Relaxed surfaces of TeZnLi2Na2O6 (Fddd)

Miller indices refer to the conventional cell with roughly a = 6.0 Å, b = 9.0 Å, c = 18.8 Å. A slab's termination, or an adsorbate's site, needn't be the most stable one. Unless it was free, the lattice is the bulk crystal's, which may come from another functional.

A (011) slab (12 Li, 12 Na, 36 O, 6 Te and 6 Zn atoms), relaxed in r2SCAN:
72
Lattice="6.0082 0 0 0 10.4738 0 0 0 26.2356" pbc="T T F"
O 3.829 4.353 7.495
O 5.184 9.59 7.495
Na 0.78 0.693 7.644
Na 2.224 5.93 7.644
Li 4.061 0.571 8.166
Li 4.952 5.808 8.166
O 2.451 2.055 8.496
O 0.553 7.292 8.496
O 5.24 2.108 8.698
O 3.772 7.345 8.698
Te 3.757 3.373 9.083
Te 5.255 8.61 9.083
Zn 0.748 3.184 9.395
Zn 2.256 8.421 9.395
O 2.229 4.457 9.727
O 5.162 4.609 9.723
O 0.776 9.694 9.727
O 3.85 9.846 9.723
Na 2.251 0.828 10.409
Na 0.754 6.065 10.409
Li 5.18 1.19 10.59
Li 3.832 6.427 10.59
O 3.744 2.565 10.883
O 5.269 7.801 10.883
O 0.749 2.333 11.354
O 2.255 7.569 11.354
Li 2.299 3.69 11.68
Li 0.706 8.927 11.68
Na 5.235 4.017 11.876
Na 3.777 9.254 11.876
O 5.348 0.367 12.485
O 3.665 5.603 12.485
O 2.182 0.29 12.658
O 0.822 5.527 12.658
Te 0.763 1.54 13.118
Zn 3.758 1.54 13.118
Te 2.241 6.777 13.118
Zn 5.254 6.777 13.118
O 2.182 2.789 13.578
O 0.822 8.026 13.578
O 5.348 2.713 13.75
O 3.665 7.95 13.75
Na 3.777 4.3 14.359
Na 5.235 9.536 14.359
Li 0.706 4.626 14.555
Li 2.299 9.863 14.555
O 0.749 0.747 14.881
O 2.255 5.984 14.881
O 3.744 0.515 15.353
O 5.269 5.752 15.353
Li 5.18 1.889 15.646
Li 3.832 7.126 15.646
Na 2.251 2.252 15.826
Na 0.754 7.489 15.826
O 3.85 3.707 16.512
O 0.776 3.859 16.509
O 5.162 8.944 16.512
O 2.229 9.096 16.509
Zn 2.256 5.133 16.84
Zn 0.748 10.37 16.84
Te 5.255 4.943 17.152
Te 3.757 10.18 17.152
O 5.24 0.972 17.538
O 3.772 6.209 17.538
O 2.451 1.025 17.74
O 0.553 6.262 17.74
Li 4.061 2.508 18.07
Li 4.952 7.745 18.07
Na 0.78 2.387 18.592
Na 2.224 7.624 18.592
O 5.184 3.964 18.741
O 3.829 9.201 18.741
